Relaxed structures from a DFT study of SiCl2 adsorbed on Si-terminated TiSi(210) (axes b < c < a)

They can include metastable forms and reference structures, such as a clean host or a free molecule. Learned potentials proposed many of the starting structures, and made any amorphous part.

A slab (Cl2Si33Ti32), relaxed in rev-vdW-DF2 with the first 36 atoms held:
67
Lattice="10.9641 0 0 -4.5495 8.8918 0 0 0 25" pbc="T T F"
Si -0.157 1.901 6
Si 4.657 3.206 6
Si -2.432 6.347 6
Si 2.382 7.652 6
Ti 2.087 3.151 6.142
Ti 6.984 4.295 6.142
Ti -0.188 7.597 6.142
Ti 4.709 8.741 6.142
Ti 1.447 0.019 6.636
Ti 6.344 1.162 6.636
Ti -0.828 4.465 6.636
Ti 4.069 5.608 6.636
Si 3.774 1.107 6.778
Si 8.588 2.413 6.778
Si 1.499 5.553 6.778
Si 6.313 6.859 6.778
Si 8.401 0.67 8.426
Si 2.251 1.975 8.426
Si 6.126 5.116 8.426
Si -0.024 6.421 8.426
Ti -0.319 1.92 8.568
Ti 4.578 3.064 8.568
Ti -2.594 6.366 8.568
Ti 2.303 7.51 8.568
Ti 7.73 3.234 9.062
Ti 1.663 4.377 9.062
Ti 5.455 7.68 9.062
Ti -0.612 8.823 9.062
Si 6.182 1.181 9.204
Si -0.907 4.322 9.204
Si 3.907 5.627 9.204
Si -3.182 8.768 9.204
Si -0.155 0.744 10.852
Si 3.72 3.885 10.852
Si -2.43 5.19 10.852
Si 1.445 8.331 10.852
Ti 8.225 0.702 11.029
Ti 2.171 1.824 11.039
Ti 5.957 5.143 11.042
Ti -0.101 6.269 11.035
Ti 5.326 1.999 11.503
Ti -0.747 3.141 11.508
Ti 3.048 6.445 11.505
Ti -3.029 7.588 11.509
Si 1.518 4.35 11.621
Si 5.345 7.585 11.62
Si -0.764 8.794 11.625
Si 7.631 3.128 11.667
Ti 3.583 3.959 13.347
Ti -0.201 0.631 13.35
Ti -2.478 5.088 13.357
Ti 1.302 8.357 13.371
Si 1.313 2.734 13.519
Si 6.197 3.965 13.518
Si -0.978 7.169 13.516
Si 3.907 8.375 13.462
Ti 2.91 0.812 13.78
Ti 0.673 5.277 13.769
Ti 5.582 6.372 13.775
Ti 7.862 1.916 13.931
Si 5.145 1.941 14.095
Si -0.916 3.206 14.179
Si 2.978 6.295 14.172
Si -3.21 7.622 14.196
Si 5.961 0.275 15.676
Cl 7.772 1.347 16.417
Cl 4.742 0.438 17.374

A slab (Cl2Si33Ti32), relaxed in rev-vdW-DF2 with the first 36 atoms held:
67
Lattice="10.9641 0 0 -4.5495 8.8918 0 0 0 25" pbc="T T F"
Si -0.157 1.901 6
Si 4.657 3.206 6
Si -2.432 6.347 6
Si 2.382 7.652 6
Ti 2.087 3.151 6.142
Ti 6.984 4.295 6.142
Ti -0.188 7.597 6.142
Ti 4.709 8.741 6.142
Ti 1.447 0.019 6.636
Ti 6.344 1.162 6.636
Ti -0.828 4.465 6.636
Ti 4.069 5.608 6.636
Si 3.774 1.107 6.778
Si 8.588 2.413 6.778
Si 1.499 5.553 6.778
Si 6.313 6.859 6.778
Si 8.401 0.67 8.426
Si 2.251 1.975 8.426
Si 6.126 5.116 8.426
Si -0.024 6.421 8.426
Ti -0.319 1.92 8.568
Ti 4.578 3.064 8.568
Ti -2.594 6.366 8.568
Ti 2.303 7.51 8.568
Ti 7.73 3.234 9.062
Ti 1.663 4.377 9.062
Ti 5.455 7.68 9.062
Ti -0.612 8.823 9.062
Si 6.182 1.181 9.204
Si -0.907 4.322 9.204
Si 3.907 5.627 9.204
Si -3.182 8.768 9.204
Si -0.155 0.744 10.852
Si 3.72 3.885 10.852
Si -2.43 5.19 10.852
Si 1.445 8.331 10.852
Ti 8.233 0.686 11.044
Ti 2.17 1.829 11.027
Ti 5.96 5.153 11.041
Ti -0.106 6.273 11.031
Ti 5.317 1.993 11.479
Ti -0.74 3.136 11.497
Ti 3.05 6.457 11.515
Ti -3.024 7.591 11.498
Si 1.516 4.357 11.615
Si -0.762 8.797 11.612
Si 7.64 3.116 11.655
Si 5.351 7.579 11.687
Ti 3.568 3.942 13.348
Ti 1.309 8.397 13.349
Ti -0.22 0.664 13.358
Si 6.125 3.921 13.387
Ti -2.488 5.087 13.366
Si 1.317 2.739 13.503
Si -0.963 7.198 13.503
Si 3.897 8.4 13.554
Ti 2.921 0.833 13.751
Ti 0.663 5.282 13.764
Ti 7.843 1.959 13.929
Ti 5.586 6.335 13.943
Si 5.173 1.869 14.13
Si -3.206 7.68 14.143
Si -0.9 3.186 14.15
Si 2.922 6.321 14.185
Si 7.621 4.633 15.588
Cl 7.475 2.576 16.447
Cl 5.755 5.54 16.402

A slab (Cl2Si33Ti32), relaxed in rev-vdW-DF2 with the first 36 atoms held:
67
Lattice="10.9641 0 0 -4.5495 8.8918 0 0 0 25" pbc="T T F"
Si -0.157 1.901 6
Si 4.657 3.206 6
Si -2.432 6.347 6
Si 2.382 7.652 6
Ti 2.087 3.151 6.142
Ti 6.984 4.295 6.142
Ti -0.188 7.597 6.142
Ti 4.709 8.741 6.142
Ti 1.447 0.019 6.636
Ti 6.344 1.162 6.636
Ti -0.828 4.465 6.636
Ti 4.069 5.608 6.636
Si 3.774 1.107 6.778
Si 8.588 2.413 6.778
Si 1.499 5.553 6.778
Si 6.313 6.859 6.778
Si 8.401 0.67 8.426
Si 2.251 1.975 8.426
Si 6.126 5.116 8.426
Si -0.024 6.421 8.426
Ti -0.319 1.92 8.568
Ti 4.578 3.064 8.568
Ti -2.594 6.366 8.568
Ti 2.303 7.51 8.568
Ti 7.73 3.234 9.062
Ti 1.663 4.377 9.062
Ti 5.455 7.68 9.062
Ti -0.612 8.823 9.062
Si 6.182 1.181 9.204
Si -0.907 4.322 9.204
Si 3.907 5.627 9.204
Si -3.182 8.768 9.204
Si -0.155 0.744 10.852
Si 3.72 3.885 10.852
Si -2.43 5.19 10.852
Si 1.445 8.331 10.852
Ti 8.235 0.691 11.032
Ti 2.18 1.816 11.027
Ti 5.952 5.137 11.04
Ti -0.101 6.267 11.044
Ti 5.313 1.999 11.518
Ti -0.746 3.143 11.5
Ti 3.041 6.457 11.501
Ti -3.017 7.589 11.508
Si 7.625 3.13 11.618
Si 1.525 4.346 11.623
Si 5.352 7.576 11.631
Si -0.76 8.793 11.663
Ti -0.203 0.615 13.348
Ti 1.333 8.298 13.346
Si 1.315 2.699 13.449
Ti 3.585 3.92 13.376
Ti -2.466 5.051 13.352
Si 6.205 3.904 13.502
Si -0.968 7.152 13.528
Si 3.913 8.356 13.513
Ti 7.926 1.909 13.761
Ti 0.673 5.267 13.774
Ti 5.591 6.334 13.783
Ti 2.949 0.801 13.924
Si 5.363 1.759 14.157
Si -0.888 3.17 14.192
Si 2.964 6.294 14.184
Si -3.215 7.59 14.178
Si 3.856 3.086 15.672
Cl 2.679 1.333 16.392
Cl 4.993 3.462 17.389

A slab (Cl2Si33Ti32), relaxed in rev-vdW-DF2 with the first 36 atoms held:
67
Lattice="10.9641 0 0 -4.5495 8.8918 0 0 0 25" pbc="T T F"
Si -0.157 1.901 6
Si 4.657 3.206 6
Si -2.432 6.347 6
Si 2.382 7.652 6
Ti 2.087 3.151 6.142
Ti 6.984 4.295 6.142
Ti -0.188 7.597 6.142
Ti 4.709 8.741 6.142
Ti 1.447 0.019 6.636
Ti 6.344 1.162 6.636
Ti -0.828 4.465 6.636
Ti 4.069 5.608 6.636
Si 3.774 1.107 6.778
Si 8.588 2.413 6.778
Si 1.499 5.553 6.778
Si 6.313 6.859 6.778
Si 8.401 0.67 8.426
Si 2.251 1.975 8.426
Si 6.126 5.116 8.426
Si -0.024 6.421 8.426
Ti -0.319 1.92 8.568
Ti 4.578 3.064 8.568
Ti -2.594 6.366 8.568
Ti 2.303 7.51 8.568
Ti 7.73 3.234 9.062
Ti 1.663 4.377 9.062
Ti 5.455 7.68 9.062
Ti -0.612 8.823 9.062
Si 6.182 1.181 9.204
Si -0.907 4.322 9.204
Si 3.907 5.627 9.204
Si -3.182 8.768 9.204
Si -0.155 0.744 10.852
Si 3.72 3.885 10.852
Si -2.43 5.19 10.852
Si 1.445 8.331 10.852
Ti 8.231 0.692 11.037
Ti 2.175 1.823 11.042
Ti 5.957 5.141 11.035
Ti -0.101 6.261 11.03
Ti 5.315 1.994 11.509
Ti -0.744 3.148 11.503
Ti 3.045 6.446 11.509
Ti -3.019 7.591 11.504
Si 7.618 3.127 11.626
Si 5.35 7.578 11.623
Si -0.753 8.79 11.619
Si 1.519 4.36 11.665
Ti -0.177 0.594 13.346
Ti 1.325 8.365 13.349
Ti 3.607 3.912 13.356
Ti -2.494 5.061 13.372
Si 1.359 2.707 13.518
Si 6.172 3.905 13.513
Si -0.953 7.162 13.464
Si 3.918 8.358 13.517
Ti 2.952 0.799 13.778
Ti 7.841 1.884 13.778
Ti 5.605 6.349 13.773
Ti 0.671 5.255 13.935
Si -0.901 3.041 14.097
Si 5.233 1.835 14.196
Si 2.993 6.279 14.18
Si -3.187 7.63 14.172
Si -1.775 4.685 15.678
Cl 0.155 5.518 16.421
Cl 8.601 3.609 17.379

A slab (Cl2Si33Ti32), relaxed in rev-vdW-DF2 with the first 36 atoms held:
67
Lattice="10.9641 0 0 -4.5495 8.8918 0 0 0 25" pbc="T T F"
Si -0.157 1.901 6
Si 4.657 3.206 6
Si -2.432 6.347 6
Si 2.382 7.652 6
Ti 2.087 3.151 6.142
Ti 6.984 4.295 6.142
Ti -0.188 7.597 6.142
Ti 4.709 8.741 6.142
Ti 1.447 0.019 6.636
Ti 6.344 1.162 6.636
Ti -0.828 4.465 6.636
Ti 4.069 5.608 6.636
Si 3.774 1.107 6.778
Si 8.588 2.413 6.778
Si 1.499 5.553 6.778
Si 6.313 6.859 6.778
Si 8.401 0.67 8.426
Si 2.251 1.975 8.426
Si 6.126 5.116 8.426
Si -0.024 6.421 8.426
Ti -0.319 1.92 8.568
Ti 4.578 3.064 8.568
Ti -2.594 6.366 8.568
Ti 2.303 7.51 8.568
Ti 7.73 3.234 9.062
Ti 1.663 4.377 9.062
Ti 5.455 7.68 9.062
Ti -0.612 8.823 9.062
Si 6.182 1.181 9.204
Si -0.907 4.322 9.204
Si 3.907 5.627 9.204
Si -3.182 8.768 9.204
Si -0.155 0.744 10.852
Si 3.72 3.885 10.852
Si -2.43 5.19 10.852
Si 1.445 8.331 10.852
Ti 8.232 0.697 11.042
Ti 2.174 1.823 11.035
Ti 5.951 5.148 11.029
Ti -0.103 6.27 11.038
Ti 5.322 1.999 11.505
Ti -0.754 3.142 11.508
Ti 3.051 6.445 11.505
Ti -3.021 7.587 11.508
Si 7.62 3.139 11.62
Si 1.511 4.348 11.625
Si -0.757 8.796 11.62
Si 5.356 7.574 11.667
Ti -2.476 5.077 13.35
Ti 1.308 8.406 13.347
Ti -0.204 0.643 13.357
Ti 3.577 3.912 13.373
Si 1.296 2.723 13.516
Si 6.182 3.928 13.461
Si -0.961 7.18 13.518
Si 3.922 8.411 13.518
Ti 2.948 0.831 13.769
Ti 7.856 1.926 13.776
Ti 0.635 5.258 13.778
Ti 5.587 6.362 13.931
Si 2.87 6.388 14.1
Si 5.252 1.849 14.173
Si -0.936 3.177 14.195
Si -3.191 7.652 14.178
Si 3.694 4.72 15.678
Cl 5.505 5.792 16.415
Cl 2.492 4.869 17.39
